Relaxed structures from a DFT study of the aqueous equilibrium [MoO(OH)(H2O)4]²⁺ ⇌ [MoO(OH)2(H2O)3]⁺ + H⁺

They can include metastable forms and fragments. Learned potentials proposed many of the starting structures.

A dissolved species (9 H, 1 Mo and 6 O atoms, charge +2, doublet), relaxed in B3LYP-D4 in a continuum of water:
16
pbc="F F F"
Mo 0.509 0.411 0.354
O 1.371 0.826 1.714
O 2.002 -0.647 -0.654
O -0.102 -1.439 1.342
O -0.808 -0.745 -1.13
O -1.327 1.255 0.873
O 0.772 1.782 -0.913
H 2.332 -0.333 -1.516
H 2.001 -1.622 -0.659
H -0.246 -1.435 2.304
H -0.82 -1.958 0.938
H -0.431 -0.903 -2.013
H -1.714 -0.422 -1.272
H -1.736 1.948 0.321
H -2.036 0.687 1.228
H 0.233 2.594 -0.916

A dissolved species (9 H, 1 Mo and 6 O atoms, charge +2, doublet), relaxed in B3LYP-D4 in a continuum of water:
16
pbc="F F F"
Mo -0.415 -0.129 -0.594
O -1.851 1.093 -0.557
O 0.406 0.788 1.317
O 0.817 1.336 -1.421
O -1.528 -1.272 0.754
O 1.375 -1.322 -0.146
O -0.616 -1.068 -1.952
H -1.8 1.963 -0.993
H 1.341 1.055 1.349
H 0.217 0.343 2.161
H 0.534 2.269 -1.447
H 1.78 1.309 -1.272
H -1.083 -1.87 1.382
H -2.317 -0.898 1.188
H 1.707 -1.385 0.767
H 1.432 -2.212 -0.536

A dissolved species (9 H, 1 Mo and 6 O atoms, charge +2, doublet), relaxed in B3LYP-D4 in a continuum of water:
16
pbc="F F F"
Mo -0.693 0.261 -0.071
O -0.819 -1.748 -0.609
O -0.094 -0.355 1.936
O -0.676 0.729 -1.897
O 1.557 -0.212 -0.138
O 0.052 2.174 0.314
O -2.245 0.486 0.479
H -0.717 -2.03 -1.537
H -0.433 -2.435 -0.034
H 0.765 -0.805 2.021
H -0.736 -0.836 2.486
H -0.913 0.097 -2.599
H 2.153 0.531 -0.337
H 1.836 -0.948 -0.709
H 0.588 2.351 1.109
H 0.374 2.74 -0.412

A dissolved species with 12 outer waters (33 H, 1 Mo and 18 O atoms, charge +2, doublet), relaxed in B3LYP-D4 in a continuum of water:
52
pbc="F F F"
Mo -1.347 -1.263 -1.145
O -2.573 0.067 -1.745
O -0.289 0.558 -0.13
O -0.067 -0.726 -2.697
O -2.24 -1.32 0.71
O 0.362 -2.193 -0.246
O -1.97 -2.675 -1.792
H -2.698 0.895 -1.213
H 0.285 1.151 -0.672
H 0.17 0.462 0.745
H -0.23 0.182 -3.134
H 0.9 -0.785 -2.464
H -1.641 -1.624 1.452
H -2.821 -0.54 1.059
H 0.319 -2.248 0.753
H 1.222 -1.797 -0.517
O 2.401 -0.916 -1.587
H 2.696 0.008 -1.624
H 3.079 -1.446 -2.087
O -3.58 0.614 1.69
H -3.403 1.356 1.071
H -2.986 0.79 2.461
O -1.726 0.877 3.692
H -1.616 1.757 4.086
H -0.878 0.695 3.253
O 3.233 -0.93 1.237
H 3.098 -0.952 0.268
H 4.092 -0.497 1.362
O 1.128 2.428 -1.541
H 2.078 2.313 -1.704
H 1.043 3.302 -1.128
O -2.101 4.413 -1.931
H -1.587 4.103 -2.694
H -1.584 5.153 -1.575
O -0.39 1.639 -3.688
H 0.111 2.098 -2.973
H -1.317 1.895 -3.556
O 1.049 0.326 2.223
H 1.9 -0.08 1.909
H 1.3 1.159 2.65
O 4.166 -2.47 -2.904
H 4.324 -2.208 -3.825
H 5.048 -2.486 -2.499
O -2.501 2.315 -0.201
H -2.359 3.1 -0.783
H -1.612 1.95 -0.018
O -0.276 -2.091 2.3
H 0.181 -1.29 2.626
H -0.233 -2.785 3.006
O -0.235 -4.067 4.157
H -0.573 -3.798 5.027
H 0.65 -4.421 4.339

A dissolved species with 12 outer waters (33 H, 1 Mo and 18 O atoms, charge +2, doublet), relaxed in B3LYP-D4 in a continuum of water:
52
pbc="F F F"
Mo -0.111 -0.204 -1.719
O -1.772 0.745 -1.792
O 0.303 0.838 0.242
O 0.879 1.46 -2.468
O -1.038 -1.555 -0.471
O 1.787 -1.035 -1.094
O -0.058 -1.085 -3.143
H -1.853 1.687 -1.496
H 0.97 1.565 0.309
H -0.489 1.107 0.78
H 0.63 2.393 -2.124
H 1.88 1.382 -2.45
H -0.496 -2.203 0.076
H -1.876 -1.296 0.047
H 1.966 -1.006 -0.107
H 1.874 -2.009 -1.34
O -2.128 3.166 -0.588
H -2.185 2.707 0.285
H -2.953 3.663 -0.697
O 0.469 -3.204 0.915
H 1.081 -2.56 1.347
H 0.066 -3.729 1.623
O 2.072 -1.1 1.538
H 2.95 -0.997 1.985
H 1.548 -0.309 1.746
O 0.367 3.787 -1.508
H -0.54 3.692 -1.131
H 0.973 3.697 -0.742
O -1.956 1.484 1.546
H -1.98 1.666 2.497
H -2.487 0.659 1.398
O 4.508 -0.938 2.725
H 5.139 -0.375 2.248
H 4.491 -0.576 3.625
O 1.799 -3.633 -1.478
H 1.36 -3.765 -0.608
H 2.659 -4.075 -1.404
O -4.372 -2.643 2.432
H -3.954 -3.518 2.399
H -4.34 -2.394 3.37
O 3.448 0.877 -2.329
H 3.17 0.086 -1.821
H 3.983 1.402 -1.713
O -3.167 -0.816 0.798
H -3.778 -0.643 0.039
H -3.604 -1.48 1.388
O -4.298 -0.255 -1.603
H -3.406 0.135 -1.782
H -4.92 0.484 -1.686
O 2.117 2.859 0.465
H 2.272 3.208 1.357
H 2.999 2.657 0.112

A dissolved species with 12 outer waters (33 H, 1 Mo and 18 O atoms, charge +2, doublet), relaxed in B3LYP-D4 in a continuum of water:
52
pbc="F F F"
Mo -0.764 0.06 -1.849
O -2.109 1.426 -1.884
O -0.351 0.847 0.333
O 0.593 1.549 -2.284
O -2.008 -1.132 -0.741
O 0.899 -1.123 -1.271
O -0.896 -0.686 -3.341
H -2.537 1.712 -1.046
H 0.52 1.332 0.467
H -0.341 0.124 0.98
H 0.335 2.499 -2.018
H 1.573 1.418 -2.1
H -1.649 -1.86 -0.127
H -2.877 -0.776 -0.358
H 1.385 -0.955 -0.41
H 0.772 -2.122 -1.341
O -1.143 -3.033 0.777
H -1.884 -3.563 1.163
H -0.573 -2.736 1.524
O 4.296 -0.953 -0.937
H 4.126 -1.684 -1.55
H 3.671 -1.096 -0.194
O -2.787 2.122 0.729
H -1.85 1.846 0.829
H -2.857 3.022 1.08
O 1.198 4.684 0.731
H 1.878 5.363 0.594
H 0.656 5.014 1.467
O 2.274 -0.825 0.979
H 2.254 0.121 1.216
H 1.744 -1.291 1.669
O 1.981 2.023 0.745
H 1.786 2.983 0.838
H 2.481 1.935 -0.099
O 0.422 -3.689 -1.337
H -0.15 -3.658 -0.531
H 1.178 -4.248 -1.102
O -0.135 3.931 -1.589
H 0.297 4.225 -0.753
H -1.074 3.821 -1.367
O 3.145 1.384 -1.688
H 3.755 1.929 -2.207
H 3.609 0.522 -1.511
O -4.198 -0.17 0.28
H -4.47 -0.661 1.07
H -3.857 0.694 0.607
O 0.586 -2.126 2.731
H 0.176 -1.523 3.372
H 0.982 -2.831 3.269
O -3.256 -4.485 1.702
H -3.019 -5.333 2.109
H -3.785 -4.03 2.376

A dissolved species with 12 outer waters (33 H, 1 Mo and 18 O atoms, charge +2, doublet), relaxed in B3LYP-D4 in a continuum of water:
52
pbc="F F F"
Mo -1.842 -0.061 -0.216
O -3.146 1.21 0.367
O -0.238 0.892 1.12
O -1.111 1.375 -1.484
O -2.269 -0.997 1.57
O -0.107 -1.329 -0.522
O -2.653 -1.054 -1.293
H -3.247 2.055 -0.103
H 0.56 1.239 0.636
H 0.122 0.312 1.842
H -1.158 2.331 -1.145
H -0.241 1.243 -1.998
H -1.697 -1.757 1.915
H -2.484 -0.372 2.343
H 0.747 -1.169 -0.037
H -0.324 -2.319 -0.397
O 2.343 -0.947 0.568
H 2.474 -0.016 0.27
H 3.055 -1.474 0.178
O -1.503 3.012 2.277
H -0.943 2.278 1.93
H -0.933 3.508 2.884
O -0.704 -2.881 2.497
H -1.026 -3.32 3.299
H -0.003 -2.246 2.789
O 1.123 1.129 -2.749
H 1.18 1.666 -3.581
H 1.325 0.198 -2.983
O -1.361 3.771 -0.476
H -0.623 4.38 -0.632
H -1.41 3.663 0.501
O 1.544 -4.512 -1.763
H 2.423 -4.668 -1.385
H 1.616 -3.643 -2.209
O 1.568 -1.692 -2.773
H 0.905 -1.581 -2.058
H 2.421 -1.571 -2.327
O 1.994 1.62 -0.216
H 2.489 2.437 -0.056
H 1.806 1.58 -1.184
O 0.977 -0.803 2.871
H 1.688 -0.934 2.199
H 1.411 -0.499 3.682
O -2.799 0.718 3.464
H -2.353 0.517 4.302
H -2.418 1.574 3.168
O 1.251 2.606 -5.023
H 1.943 3.286 -5.009
H 0.432 3.094 -5.201
O -0.578 -3.826 -0.138
H -0.453 -3.809 0.832
H 0.23 -4.214 -0.548

A dissolved species with 12 outer waters (33 H, 1 Mo and 18 O atoms, charge +2, doublet), relaxed in B3LYP-D4 in a continuum of water:
52
pbc="F F F"
Mo -1.385 -0.26 -0.355
O -1.891 1.585 -0.5
O 0.713 0.648 -0.796
O -1.322 -0.365 -2.41
O -0.915 0.077 1.617
O -0.164 -1.992 -0.176
O -2.825 -1.084 -0.127
H -1.856 1.983 -1.403
H 1.433 0.034 -1.01
H 1.085 1.269 -0.115
H -1.397 0.524 -2.874
H -0.667 -0.965 -2.924
H -0.49 -0.688 2.121
H -0.744 0.97 2.062
H 0.057 -2.226 0.768
H 0.645 -2.18 -0.746
O -1.769 -3.735 3.66
H -1.543 -4.679 3.653
H -1.922 -3.53 4.596
O 2.512 -1.888 3.759
H 2.773 -1.239 3.065
H 2.449 -1.373 4.578
O 1.767 2.176 1.162
H 1.032 2.413 1.777
H 2.254 2.993 0.977
O -2.515 3.476 1.353
H -2.351 2.821 0.629
H -2.374 4.346 0.949
O -0.473 2.405 2.684
H -1.227 2.94 2.306
H -0.531 2.47 3.649
O 0.283 -1.871 -3.722
H 0.984 -2.133 -3.074
H 0.74 -1.374 -4.419
O 1.926 -2.518 -1.679
H 2.699 -1.919 -1.478
H 2.255 -3.427 -1.608
O -3.792 2.573 -4.77
H -3.677 2.278 -5.687
H -4.035 3.51 -4.843
O 3.904 -0.838 -1.011
H 3.603 -0.584 -0.105
H 3.91 -0.013 -1.521
O -1.635 2.103 -3.208
H -2.397 2.315 -3.808
H -0.867 2.587 -3.549
O 2.77 -0.376 1.46
H 2.531 0.579 1.481
H 1.945 -0.806 1.178
O 0.099 -2.146 2.479
H -0.54 -2.74 2.946
H 0.936 -2.13 3.008

A dissolved species with 12 outer waters (33 H, 1 Mo and 18 O atoms, charge +2, doublet), relaxed in B3LYP-D4 in a continuum of water:
52
pbc="F F F"
Mo -0.563 -0.813 -1.657
O -2.274 -0.222 -2.308
O -0.836 0.604 0.158
O 0.255 0.922 -2.425
O -1.598 -2.074 -0.384
O 1.181 -1.091 -0.509
O -0.052 -1.907 -2.812
H -2.758 0.489 -1.84
H -0.091 1.247 0.298
H -0.959 0.15 1.031
H -0.338 1.745 -2.429
H 1.189 1.172 -2.154
H -1.1 -2.502 0.375
H -2.486 -1.716 -0.05
H 1.341 -0.754 0.415
H 1.882 -1.787 -0.72
O -3.227 1.701 -0.56
H -3.774 2.362 -0.07
H -2.411 1.534 -0.042
O 4.589 -0.385 -1.231
H 5.127 -0.132 -0.463
H 5.221 -0.434 -1.967
O -1.391 2.943 -2.386
H -1.016 3.746 -1.993
H -2.103 2.659 -1.77
O -0.925 -0.636 2.569
H -0.877 -1.61 2.441
H -1.526 -0.475 3.311
O 2.41 -2.929 1.877
H 2.407 -1.964 2.048
H 2.84 -3.333 2.646
O -3.862 -1 0.376
H -3.963 -0.973 1.34
H -3.786 -0.061 0.1
O 1.325 2.179 0.617
H 1.283 3.118 0.852
H 1.896 2.113 -0.186
O 2.699 1.591 -1.67
H 3.375 0.881 -1.535
H 3.13 2.274 -2.208
O -0.344 -3.161 1.678
H 0.643 -3.18 1.743
H -0.657 -4.03 1.973
O 1.735 -0.196 1.965
H 1.779 0.741 1.673
H 0.851 -0.274 2.388
O 3.137 -2.755 -0.816
H 3.801 -2.037 -0.922
H 3.125 -2.966 0.143
O -4.826 3.525 0.705
H -5.052 3.296 1.621
H -4.427 4.408 0.767
